Relaxed point defects in Sr4Sc2O6Te (I4/mmm)

Each is one defect in a periodic cell, named by the atoms that it adds and removes. Nearby atoms may have rearranged, and its site needn't be the most stable one. Unless it was free, the lattice is the bulk crystal's, which may come from another functional.

Sr in place of one Te atom (O54Sc18Sr37Te8, charge +4), relaxed in r2SCAN+rVV10:
117
Lattice="12.2481 0 0 0 12.2481 0 6.1241 6.1241 13.4718" pbc="T T T"
Te 4.1 4.104 0.001
Te 8.143 4.104 0.002
Te 4.106 8.14 0.005
Te 8.149 8.148 0.004
Sr 6.125 2.075 1.891
Sr 2.075 6.124 1.89
Sr 6.123 6.122 1.863
Sr 10.172 6.124 1.891
Sr 6.125 10.172 1.891
Sr 2.127 2.128 1.985
Sr 10.122 2.13 1.987
Sr 2.131 10.121 1.988
Sr 10.118 10.12 1.989
O 12.248 6.127 3.273
O 6.126 12.248 3.272
O 4.105 2.048 3.427
O 8.145 2.049 3.429
O 12.248 2.041 3.374
O 2.047 4.106 3.427
O 6.124 4.089 3.405
O 10.201 4.107 3.431
O 4.089 6.124 3.402
O 8.158 6.124 3.4
O 2.049 8.144 3.431
O 10.2 8.144 3.434
O 6.124 8.158 3.398
O 4.107 10.2 3.434
O 8.143 10.2 3.435
O 12.248 10.209 3.367
O 2.041 12.248 3.372
O 10.208 12.249 3.371
Sc 4.102 4.103 3.739
Sc 8.146 4.104 3.74
Sc 12.249 4.114 3.727
Sc 4.104 8.146 3.741
Sc 8.144 8.144 3.742
Sc 12.249 8.139 3.727
Sc 4.113 12.249 3.727
Sc 8.138 12.25 3.728
Sc 12.249 12.249 3.766
Sr 6.125 6.126 5.384
Sr 10.2 6.125 5.411
Sr 14.299 6.125 5.413
Sr 6.126 10.2 5.411
Sr 10.192 10.189 5.379
Sr 14.306 10.188 5.378
Sr 6.125 14.298 5.414
Sr 10.186 14.309 5.376
Sr 14.312 14.31 5.376
O 4.075 4.077 5.697
O 8.17 4.082 5.699
O 12.249 4.183 5.694
O 12.249 8.075 5.695
O 4.086 8.163 5.7
O 8.158 8.159 5.701
O 12.246 12.237 5.696
O 4.18 12.253 5.694
O 8.069 12.253 5.695
O 10.211 10.212 7.742
O 14.28 10.219 7.742
O 10.223 14.274 7.739
O 14.271 14.271 7.739
O 6.113 6.105 7.774
O 10.056 6.13 7.819
O 14.453 6.128 7.821
O 6.128 10.059 7.817
O 6.128 14.461 7.823
Sr 4.048 4.049 8.029
Sr 8.201 4.047 8.031
Sr 4.045 8.203 8.033
Sr 8.205 8.205 8.034
Sr 12.247 12.247 8.045
Sr 12.247 4.073 8.081
Sr 12.245 8.172 8.083
Sr 4.072 12.246 8.081
Sr 8.172 12.245 8.082
Sc 6.123 6.123 9.684
Sc 10.236 10.236 9.699
Sc 14.258 10.237 9.697
Sc 10.239 14.257 9.695
Sc 14.256 14.256 9.693
Sc 10.182 6.125 9.771
Sc 14.317 6.125 9.773
Sc 6.124 10.183 9.77
Sc 6.125 14.319 9.774
O 10.237 8.178 10.019
O 14.259 8.179 10.016
O 8.178 10.239 10.018
O 16.318 10.241 10.014
O 8.18 14.258 10.013
O 16.317 14.257 10.011
O 10.242 16.317 10.01
O 14.255 16.317 10.01
O 12.25 6.125 10.069
O 12.247 10.21 10.051
O 10.211 12.247 10.052
O 14.285 12.247 10.054
O 6.125 12.252 10.068
O 12.248 14.284 10.054
O 8.109 6.122 10.328
O 16.389 6.121 10.346
O 6.122 8.11 10.32
O 6.123 16.391 10.357
Sr 8.341 8.344 11.511
Sr 16.151 8.351 11.51
Sr 8.357 16.146 11.509
Sr 16.137 16.14 11.509
Sr 12.248 8.197 11.566
Sr 8.197 12.248 11.565
Sr 12.248 12.247 11.603
Sr 16.301 12.248 11.565
Sr 12.248 16.3 11.564
Sr 6.105 6.08 12.661
Te 9.861 6.126 13.459
Te 6.129 9.866 13.459
Te 18.363 14.645 13.465
Te 14.642 18.361 13.462

Sr in place of one Te atom (O54Sc18Sr37Te8, charge -2), loosely relaxed in r2SCAN+rVV10:
117
Lattice="12.2481 0 0 0 12.2481 0 6.1241 6.1241 13.4718" pbc="T T T"
Te 3.924 12.242 -0.001
Sr 6.123 6.124 1.848
Sr 2.039 2.04 1.941
Sr 6.119 2.045 1.857
Sr 2.045 6.12 1.86
Sr 10.206 6.129 1.858
Sr 6.129 10.205 1.861
Sr 10.152 2.101 1.99
Sr 2.102 10.151 1.999
Sr 10.2 10.201 1.95
O 12.25 6.125 3.292
O 6.125 12.25 3.292
O 4.095 2.046 3.426
O 2.047 4.094 3.428
O 6.12 4.089 3.356
O 4.09 6.12 3.36
O 8.159 6.128 3.353
O 6.129 8.159 3.358
O 10.202 8.151 3.432
O 8.153 10.201 3.435
O 8.131 2.055 3.476
O 10.196 4.119 3.477
O 2.054 8.132 3.473
O 4.119 10.197 3.474
O 12.244 2.079 3.594
O 12.252 10.17 3.599
O 2.079 12.245 3.601
O 10.17 12.253 3.592
Sc 4.092 4.092 3.726
Sc 8.143 4.107 3.747
Sc 12.251 4.114 3.742
Sc 4.106 8.145 3.749
Sc 12.248 8.137 3.743
Sc 8.156 8.155 3.729
Sc 8.136 12.249 3.741
Sc 4.113 12.252 3.744
Sc 12.247 12.251 3.69
Sr 6.122 6.126 5.387
Sr 10.238 6.128 5.393
Sr 14.258 6.126 5.393
Sr 6.123 10.242 5.392
Sr 10.238 10.247 5.373
Sr 14.239 10.258 5.39
Sr 10.248 14.248 5.384
Sr 6.122 14.261 5.393
Sr 14.251 14.261 5.37
O 4.129 4.116 5.694
O 8.092 4.158 5.707
O 12.272 4.235 5.703
O 12.237 7.996 5.703
O 4.158 8.092 5.708
O 8.129 8.113 5.696
O 8.013 12.229 5.701
O 12.252 12.244 5.74
O 4.255 12.263 5.704
O 6.1 6.14 7.729
O 10.348 6.099 7.759
O 14.167 6.14 7.763
O 6.109 10.336 7.761
O 10.265 10.277 7.754
O 14.243 10.251 7.764
O 6.151 14.158 7.76
O 14.221 14.229 7.75
O 10.231 14.26 7.762
Sr 4.126 4.132 8.069
Sr 8.133 4.112 8.083
Sr 12.248 4.11 8.071
Sr 4.127 8.12 8.084
Sr 8.118 8.124 8.071
Sr 12.253 8.133 8.072
Sr 4.113 12.243 8.072
Sr 8.137 12.249 8.071
Sr 12.249 12.244 8.078
Sc 10.233 6.12 9.717
Sc 14.267 6.124 9.724
Sc 6.122 10.231 9.722
Sc 10.225 10.226 9.717
Sc 14.28 10.214 9.731
Sc 6.127 14.265 9.719
Sc 10.214 14.28 9.73
Sc 14.268 14.268 9.712
Sc 6.127 6.124 9.78
O 8.201 6.126 9.865
O 16.296 6.119 9.896
O 6.127 8.202 9.885
O 6.12 16.297 9.876
O 10.24 8.174 9.988
O 14.271 8.171 10.031
O 8.175 10.24 9.995
O 16.324 10.226 10.03
O 8.171 14.274 10.037
O 16.32 14.256 9.988
O 10.224 16.324 10.034
O 14.256 16.318 9.994
O 12.25 10.213 10.098
O 14.282 12.244 10.097
O 10.212 12.252 10.095
O 12.243 14.282 10.092
O 12.249 6.123 10.151
O 6.123 12.249 10.151
Sr 8.217 8.214 11.473
Sr 16.326 8.175 11.517
Sr 8.175 16.328 11.515
Sr 16.276 16.273 11.47
Sr 12.251 8.164 11.6
Sr 12.248 12.248 11.608
Sr 16.329 12.244 11.599
Sr 8.166 12.252 11.6
Sr 12.244 16.327 11.599
Sr 18.356 18.322 13.44
Te 14.446 6.132 13.47
Te 18.364 10.06 13.468
Te 10.199 10.197 13.465
Te 14.29 10.205 13.46
Te 10.205 14.294 13.463
Te 14.299 14.295 13.46
Te 6.127 14.461 13.469

Sr in place of one Te atom (O54Sc18Sr37Te8, charge +3, atomic moments summing to 0.3 μB), relaxed in r2SCAN+rVV10:
117
Lattice="12.2481 0 0 0 12.2481 0 6.1241 6.1241 13.4718" pbc="T T T"
Te 4.088 4.088 0
Te 8.157 4.089 0
Te 4.09 8.155 0.002
Te 8.159 8.158 0.004
Sr 6.125 2.068 1.881
Sr 2.068 6.125 1.881
Sr 6.124 6.123 1.862
Sr 10.179 6.125 1.883
Sr 6.125 10.179 1.883
Sr 2.081 2.082 1.983
Sr 10.167 2.086 1.986
Sr 2.088 10.166 1.989
Sr 10.16 10.163 1.991
O 12.248 6.127 3.274
O 6.126 12.249 3.273
O 4.099 2.045 3.417
O 8.15 2.046 3.421
O 2.044 4.101 3.418
O 6.124 4.087 3.402
O 10.205 4.102 3.424
O 4.087 6.124 3.399
O 8.16 6.124 3.396
O 10.202 8.149 3.431
O 2.047 8.15 3.426
O 6.124 8.16 3.394
O 4.103 10.204 3.43
O 8.147 10.203 3.432
O 12.249 2.063 3.466
O 12.248 10.187 3.455
O 2.063 12.249 3.463
O 10.187 12.249 3.46
Sc 4.096 4.096 3.729
Sc 8.153 4.098 3.732
Sc 12.25 4.121 3.742
Sc 8.149 8.15 3.736
Sc 12.25 8.131 3.741
Sc 4.099 8.151 3.734
Sc 12.249 12.248 3.732
Sc 4.121 12.25 3.742
Sc 8.131 12.25 3.741
Sr 6.125 6.127 5.38
Sr 10.198 6.125 5.41
Sr 14.301 6.124 5.41
Sr 6.125 10.199 5.409
Sr 10.215 10.211 5.371
Sr 14.283 10.207 5.37
Sr 6.125 14.3 5.411
Sr 10.203 14.289 5.368
Sr 14.296 14.293 5.367
O 4.075 4.079 5.691
O 8.167 4.089 5.694
O 12.252 4.223 5.708
O 12.251 8.042 5.708
O 8.145 8.147 5.697
O 4.097 8.155 5.695
O 12.241 12.228 5.694
O 4.218 12.259 5.708
O 8.034 12.257 5.708
O 10.212 10.214 7.743
O 14.278 10.225 7.741
O 10.232 14.268 7.738
O 14.258 14.259 7.737
O 6.11 6.095 7.784
O 10.041 6.132 7.809
O 14.471 6.131 7.81
O 6.129 10.045 7.808
O 6.129 14.481 7.81
Sr 4.065 4.066 8.026
Sr 8.184 4.063 8.029
Sr 4.059 8.188 8.031
Sr 8.192 8.192 8.033
Sr 12.249 12.249 8.038
Sr 12.246 4.069 8.081
Sr 12.245 8.174 8.084
Sr 4.069 12.245 8.082
Sr 8.175 12.244 8.083
Sc 6.121 6.12 9.712
Sc 10.234 10.234 9.7
Sc 14.261 10.235 9.698
Sc 10.237 14.259 9.694
Sc 14.258 14.258 9.692
Sc 10.181 6.125 9.76
Sc 14.318 6.125 9.76
Sc 6.124 10.183 9.759
Sc 6.125 14.32 9.76
O 12.25 6.126 10.035
O 10.235 8.178 10.017
O 14.262 8.179 10.013
O 8.178 10.236 10.016
O 12.248 10.208 10.047
O 16.318 10.239 10.011
O 10.21 12.247 10.049
O 6.126 12.252 10.033
O 8.18 14.261 10.009
O 16.316 14.258 10.004
O 10.24 16.317 10.006
O 14.256 16.316 10.003
O 14.286 12.247 10.053
O 12.247 14.285 10.054
O 8.124 6.121 10.289
O 16.372 6.121 10.307
O 6.122 8.124 10.281
O 6.122 16.372 10.318
Sr 8.328 8.33 11.507
Sr 16.166 8.336 11.507
Sr 8.341 16.161 11.505
Sr 16.152 16.154 11.503
Sr 12.248 8.189 11.568
Sr 8.189 12.249 11.567
Sr 12.248 12.248 11.599
Sr 16.308 12.249 11.566
Sr 12.248 16.308 11.565
Sr 6.105 6.085 12.811
Te 9.93 6.128 13.449
Te 6.128 9.934 13.448
Te 14.576 6.123 13.453
Te 6.122 14.578 13.456

Sr in place of one Te atom (O54Sc18Sr37Te8, charge +1, atomic moments summing to 0.3 μB), relaxed in r2SCAN+rVV10:
117
Lattice="12.2481 0 0 0 12.2481 0 6.1241 6.1241 13.4718" pbc="T T T"
Sr 2.12 2.121 1.946
Sr 6.124 2.054 1.872
Sr 10.127 2.121 1.947
Sr 2.054 6.124 1.872
Sr 6.124 6.123 1.857
Sr 10.195 6.124 1.872
Sr 2.121 10.127 1.946
Sr 10.127 10.127 1.947
Sr 6.123 10.196 1.872
O 12.248 6.124 3.346
O 4.106 2.052 3.436
O 8.142 2.052 3.438
O 12.248 2.054 3.401
O 2.052 4.106 3.439
O 6.125 4.089 3.389
O 10.197 4.107 3.437
O 4.089 6.124 3.39
O 8.159 6.124 3.387
O 2.052 8.142 3.434
O 10.196 8.142 3.443
O 6.123 8.16 3.385
O 4.106 10.197 3.438
O 8.142 10.196 3.438
O 12.248 10.193 3.4
O 2.053 12.249 3.395
O 6.123 12.249 3.351
O 10.194 12.248 3.4
Sc 4.103 4.103 3.744
Sc 8.146 4.103 3.744
Sc 12.249 4.095 3.725
Sc 4.103 8.146 3.744
Sc 8.145 8.146 3.744
Sc 12.249 8.153 3.726
Sc 4.093 12.249 3.724
Sc 8.153 12.248 3.726
Sc 12.248 12.247 3.696
Sr 6.126 6.125 5.405
Sr 10.213 6.121 5.387
Sr 14.284 6.126 5.388
Sr 6.125 10.208 5.387
Sr 10.219 10.225 5.382
Sr 14.279 10.217 5.384
Sr 6.124 14.289 5.387
Sr 10.22 14.276 5.382
Sr 14.282 14.275 5.382
O 4.115 4.109 5.708
O 8.133 4.115 5.709
O 12.241 4.113 5.69
O 4.113 8.136 5.709
O 8.121 8.132 5.709
O 12.257 8.136 5.691
O 4.095 12.25 5.69
O 8.143 12.245 5.691
O 12.245 12.245 5.675
O 6.124 6.115 7.783
O 10.231 6.133 7.771
O 14.265 6.119 7.772
O 6.115 10.238 7.771
O 10.242 10.237 7.754
O 14.256 10.236 7.754
O 10.243 14.246 7.753
O 6.125 14.261 7.771
O 14.25 14.26 7.753
Sr 4.093 4.096 8.078
Sr 8.148 4.096 8.079
Sr 12.251 4.083 8.073
Sr 8.157 8.15 8.08
Sr 4.093 8.156 8.079
Sr 12.246 8.161 8.074
Sr 4.087 12.244 8.073
Sr 8.162 12.248 8.074
Sr 12.246 12.247 8.055
Sc 10.219 6.123 9.736
Sc 14.276 6.122 9.738
Sc 6.123 10.219 9.736
Sc 10.226 10.225 9.719
Sc 14.268 10.225 9.719
Sc 6.122 14.276 9.737
Sc 10.226 14.267 9.718
Sc 14.268 14.268 9.717
Sc 6.123 6.123 9.762
O 10.229 8.175 10.026
O 14.265 8.174 10.022
O 8.175 10.228 10.02
O 16.319 10.228 10.025
O 8.175 14.264 10.021
O 16.319 14.265 10.021
O 10.229 16.319 10.018
O 14.265 16.319 10.025
O 8.177 6.123 10.058
O 12.247 6.122 10.114
O 16.318 6.122 10.061
O 6.123 8.177 10.055
O 12.247 10.211 10.075
O 6.123 12.247 10.116
O 10.212 12.246 10.075
O 14.283 12.246 10.071
O 12.247 14.282 10.075
O 6.123 16.317 10.061
Sr 8.243 8.244 11.514
Sr 16.251 8.243 11.514
Sr 8.244 16.25 11.512
Sr 16.251 16.25 11.514
Sr 12.248 8.176 11.589
Sr 8.177 12.247 11.588
Sr 12.248 12.248 11.603
Sr 16.317 12.247 11.589
Sr 12.246 16.317 11.589
Sr 6.123 6.122 13.467
Te 10.059 6.126 13.466
Te 14.435 6.121 13.466
Te 6.127 10.059 13.466
Te 10.205 10.207 13.469
Te 14.288 10.206 13.465
Te 10.206 14.288 13.464
Te 14.289 14.289 13.469
Te 6.122 14.436 13.467

Sr in place of one Te atom (O54Sc18Sr37Te8, charge -1, atomic moments summing to 1 μB), relaxed in r2SCAN+rVV10:
117
Lattice="12.2481 0 0 0 12.2481 0 6.1241 6.1241 13.4718" pbc="T T T"
Sr 2.058 2.045 1.947
Sr 6.128 2.046 1.867
Sr 2.049 6.124 1.869
Sr 6.112 6.123 1.864
Sr 10.215 6.124 1.872
Sr 2.063 10.202 1.946
Sr 6.126 10.205 1.866
Sr 10.165 2.121 1.964
Sr 10.16 10.126 1.963
O 8.154 6.124 3.297
O 12.262 6.125 3.337
O 6.149 12.25 3.317
O 10.181 12.248 3.336
O 4.103 2.028 3.387
O 2.055 4.094 3.385
O 6.118 4.088 3.392
O 2.056 8.152 3.385
O 6.117 8.16 3.388
O 4.106 10.22 3.391
O 8.149 2.068 3.488
O 12.244 2.072 3.541
O 10.204 4.126 3.504
O 4.086 6.123 3.492
O 10.204 8.123 3.506
O 8.147 10.181 3.485
O 12.244 10.179 3.529
Sc 4.09 4.075 3.735
Sc 12.263 8.145 3.75
Sc 4.091 8.172 3.735
Sc 8.168 12.249 3.703
Sc 12.254 12.249 3.71
Sc 8.146 4.118 3.753
Sc 12.262 4.106 3.753
Sc 8.145 8.131 3.751
O 2.072 12.249 3.772
Sc 4.119 12.249 3.768
Sr 6.172 6.125 5.407
Sr 10.163 6.125 5.4
Sr 14.239 6.127 5.399
Sr 14.289 10.118 5.385
Sr 6.095 10.236 5.387
Sr 10.219 10.325 5.39
Sr 10.22 14.172 5.39
Sr 6.093 14.262 5.389
Sr 14.289 14.379 5.386
O 4.051 3.9 5.699
O 12.439 4.179 5.71
O 8.088 4.315 5.713
O 8.084 7.937 5.711
O 12.44 8.077 5.707
O 4.052 8.341 5.699
O 8.26 12.246 5.675
O 11.889 12.245 5.725
O 4.416 12.251 5.715
O 5.761 6.12 7.736
O 10.541 6.127 7.747
O 14.21 10.435 7.749
O 14.206 14.059 7.748
O 14.384 6.125 7.787
O 10.171 10.027 7.761
O 6.313 10.301 7.753
O 6.316 14.204 7.755
O 10.171 14.467 7.761
Sr 8.162 3.993 8.075
Sr 12.217 4.113 8.074
Sr 4.094 4.198 8.071
Sr 4.094 8.047 8.07
Sr 12.217 8.137 8.073
Sr 8.164 8.255 8.074
Sr 4.037 12.246 8.061
Sr 8.114 12.25 8.062
Sr 12.296 12.247 8.053
Sc 6.128 6.124 9.75
O 8.194 6.124 9.685
Sc 10.242 6.124 9.693
Sc 6.136 10.228 9.709
Sc 10.212 10.199 9.726
Sc 14.266 10.24 9.71
Sc 6.136 14.268 9.712
Sc 10.212 14.297 9.725
Sc 14.266 14.253 9.708
Sc 14.29 6.124 9.758
O 6.116 8.195 9.923
O 6.116 16.302 9.935
O 14.269 8.191 9.976
O 16.325 10.249 9.956
O 10.208 12.247 9.968
O 16.325 14.246 9.954
O 14.268 16.304 9.974
O 12.272 6.124 10.146
O 16.304 6.123 10.128
O 10.226 8.152 10.073
O 8.177 10.218 10.077
O 12.238 10.211 10.071
O 6.135 12.248 10.123
O 8.178 14.276 10.077
O 12.238 14.283 10.071
O 10.229 16.344 10.07
O 14.275 12.247 10.163
Sr 8.181 8.168 11.513
Sr 16.285 8.245 11.498
Sr 16.28 16.247 11.498
Sr 8.186 16.325 11.515
Sr 12.25 8.167 11.597
Sr 8.171 12.249 11.593
Sr 12.232 12.248 11.597
Sr 16.336 12.247 11.589
Sr 12.25 16.327 11.597
Te 10.063 6.122 13.467
Te 14.394 6.124 13.466
Te 18.363 10.088 13.465
Te 10.201 10.201 13.469
Te 14.292 10.21 13.467
Te 10.202 14.292 13.467
Te 14.294 14.289 13.464
Te 18.366 14.404 13.465
Sr 18.142 18.347 13.463

Sr in place of one Te atom (O54Sc18Sr37Te8, charge -3, atomic moments summing to 0.3 μB), relaxed in r2SCAN+rVV10:
117
Lattice="12.2481 0 0 0 12.2481 0 6.1241 6.1241 13.4718" pbc="T T T"
Sr 6.124 2.047 1.863
Sr 2.049 6.126 1.862
Sr 6.123 6.124 1.856
Sr 10.203 6.125 1.859
Sr 6.123 10.207 1.865
Sr 2.082 2.06 1.961
Sr 10.166 2.06 1.959
Sr 2.094 10.187 1.966
Sr 10.16 10.194 1.956
O 12.25 6.127 3.296
O 6.125 12.251 3.291
O 6.124 4.095 3.361
O 4.091 6.125 3.36
O 8.161 6.126 3.354
O 6.125 8.155 3.36
O 4.115 2.053 3.461
O 8.135 2.054 3.471
O 2.054 4.109 3.454
O 10.197 4.111 3.464
O 2.054 8.141 3.461
O 10.197 8.142 3.452
O 4.118 10.198 3.471
O 8.134 10.198 3.463
O 12.25 2.079 3.565
O 12.249 10.177 3.554
Sc 12.249 12.254 3.638
Sc 4.1 4.101 3.746
Sc 8.149 4.103 3.746
Sc 12.25 4.109 3.726
Sc 4.102 8.149 3.748
Sc 8.15 8.149 3.742
Sc 12.248 8.147 3.722
O 2.095 12.252 3.661
O 10.156 12.251 3.651
Sc 4.12 12.252 3.758
Sc 8.13 12.251 3.753
Sr 6.124 6.126 5.404
Sr 10.249 6.131 5.383
Sr 14.246 6.128 5.384
Sr 6.124 10.245 5.402
Sr 10.257 10.262 5.372
Sr 14.225 10.264 5.375
Sr 10.264 14.239 5.37
Sr 6.121 14.26 5.402
Sr 14.235 14.25 5.375
O 4.149 4.14 5.709
O 8.094 4.161 5.709
O 12.264 4.217 5.69
O 12.248 8.029 5.686
O 4.158 8.087 5.708
O 8.109 8.088 5.706
O 7.977 12.237 5.713
O 12.248 12.243 5.715
O 4.291 12.253 5.716
O 6.095 6.138 7.745
O 10.41 6.12 7.744
O 14.105 6.129 7.749
O 10.257 14.231 7.749
O 6.121 10.337 7.773
O 10.267 10.28 7.753
O 14.214 10.286 7.753
O 6.13 14.16 7.773
O 14.218 14.222 7.752
Sr 4.138 4.135 8.089
Sr 8.116 4.121 8.085
Sr 12.249 4.115 8.061
Sr 4.147 8.101 8.084
Sr 8.109 8.118 8.085
Sr 12.25 8.13 8.059
Sr 4.126 12.243 8.077
Sr 8.123 12.246 8.077
Sr 12.251 12.243 8.057
Sc 10.242 6.122 9.702
Sc 14.254 6.123 9.709
Sc 6.122 10.226 9.738
Sc 10.222 10.222 9.716
Sc 14.273 10.221 9.716
Sc 6.123 14.266 9.737
Sc 10.223 14.269 9.714
Sc 14.271 14.27 9.714
Sc 6.125 6.122 9.821
O 8.216 6.122 9.788
O 16.278 6.121 9.824
O 6.125 8.198 9.905
O 6.124 16.297 9.902
O 10.235 8.174 9.994
O 14.255 8.175 9.999
O 8.175 10.231 10.005
O 16.318 10.231 10.007
O 8.176 14.26 10.005
O 16.318 14.263 10.003
O 10.239 16.318 9.996
O 14.254 16.319 9.996
O 12.247 10.216 10.1
O 10.213 12.247 10.1
O 14.282 12.246 10.102
O 12.246 14.276 10.096
O 12.247 6.123 10.167
O 6.122 12.247 10.162
Sr 8.204 8.179 11.501
Sr 16.289 8.179 11.505
Sr 8.214 16.308 11.498
Sr 16.282 16.312 11.503
Sr 12.246 8.165 11.598
Sr 8.169 12.247 11.601
Sr 12.248 12.247 11.605
Sr 16.324 12.247 11.602
Sr 12.246 16.326 11.597
Te 14.409 6.126 13.47
Te 6.124 10.061 13.468
Te 10.196 10.197 13.468
Te 14.297 10.199 13.468
Te 10.202 14.3 13.467
Te 14.295 14.303 13.464
Te 6.132 14.433 13.465
Sr 6.136 18.32 13.47
Te 10.057 18.366 13.465

Sr in place of one Sc atom (O54Sc17Sr37Te9, charge -1), loosely relaxed in r2SCAN+rVV10:
117
Lattice="12.2481 0 0 0 12.2481 0 6.1241 6.1241 13.4718" pbc="T T T"
Sr 6.14 2.061 1.842
Sr 6.136 6.125 1.841
Sr 6.134 10.184 1.842
Sr 2.059 2.042 1.879
Sr 10.193 2.084 1.874
Sr 2.057 6.123 1.857
Sr 10.216 6.129 1.874
Sr 2.061 10.204 1.888
Sr 10.197 10.165 1.881
O 10.001 12.25 3.139
O 12.249 2.231 3.245
O 6.146 12.246 3.216
O 8.154 6.129 3.306
O 12.273 6.122 3.301
O 6.125 8.138 3.35
O 12.259 10.011 3.266
O 4.143 2.063 3.383
O 2.086 4.112 3.406
O 6.132 4.112 3.358
O 4.117 6.118 3.43
O 2.089 8.132 3.371
O 4.142 10.19 3.449
O 2.229 12.256 3.413
O 8.122 2.077 3.528
O 10.191 4.15 3.512
O 8.123 10.168 3.469
O 10.196 8.097 3.563
Sc 4.119 4.093 3.709
Sc 8.145 4.117 3.745
Sc 4.114 8.144 3.71
Sc 8.143 8.139 3.74
Sc 8.115 12.248 3.692
Sc 4.168 12.255 3.737
Sc 12.261 4.131 3.753
Sc 12.266 8.109 3.764
Sr 12.223 12.247 3.774
Sr 6.161 6.135 5.417
Sr 10.077 6.102 5.407
Sr 14.294 6.123 5.409
Sr 14.387 9.986 5.388
Sr 6.123 10.208 5.401
Sr 6.09 14.298 5.408
Sr 14.413 14.473 5.382
Sr 10.089 10.321 5.455
Sr 10.126 14.215 5.45
O 4.086 3.948 5.7
O 12.452 4.127 5.73
O 8.079 4.341 5.715
O 8.007 7.983 5.712
O 12.563 8.107 5.736
O 4.042 8.222 5.701
O 8.151 12.184 5.699
O 4.404 12.33 5.711
O 11.531 12.259 5.986
O 14.357 10.441 7.743
O 5.922 6.122 7.818
O 14.481 6.05 7.795
O 10.302 6.164 7.805
O 10.101 9.822 7.78
O 6.183 10.171 7.791
O 14.29 14.124 7.752
O 6.322 14.329 7.799
O 10.055 14.62 7.793
Sr 8.139 4.062 8.1
Sr 12.188 4.113 8.093
Sr 4.1 4.175 8.102
Sr 4.127 8.087 8.103
Sr 12.137 8.12 8.083
Sr 8.149 8.173 8.101
Sr 4.053 12.23 8.066
Sr 8.068 12.285 8.101
Sr 12.345 12.261 8.127
Sc 10.188 10.171 9.719
Sc 14.301 10.22 9.712
Sc 10.184 14.327 9.737
Sc 14.3 14.28 9.727
Sc 6.109 6.124 9.799
Sc 10.2 6.127 9.794
Sc 14.306 6.12 9.76
Sc 6.123 10.2 9.764
Sc 6.134 14.303 9.772
O 10.193 12.247 9.885
O 8.155 6.129 10.005
O 12.262 6.125 10.024
O 14.298 8.18 9.974
O 12.245 10.206 9.996
O 6.141 12.25 10.023
O 12.239 14.291 10.01
O 16.338 14.285 10.009
O 14.292 16.312 10.032
O 6.113 8.164 10.073
O 8.166 10.198 10.091
O 16.331 10.214 10.054
O 14.289 12.25 10.14
O 8.17 14.295 10.142
O 6.119 16.335 10.08
O 10.21 16.352 10.147
O 16.326 6.124 10.151
O 10.211 8.151 10.167
Sr 8.16 8.165 11.625
Sr 12.267 8.174 11.584
Sr 16.324 8.176 11.611
Sr 8.177 12.243 11.592
Sr 12.235 12.244 11.564
Sr 16.338 12.25 11.591
Sr 8.161 16.34 11.632
Sr 12.262 16.329 11.595
Sr 16.325 16.321 11.616
Te 6.135 6.138 13.443
Te 10.216 6.123 13.428
Te 14.269 6.137 13.401
Te 6.134 10.219 13.414
Te 10.21 10.219 13.438
Te 14.291 10.211 13.441
Te 6.143 14.264 13.42
Te 10.213 14.276 13.441
Te 14.282 14.273 13.449
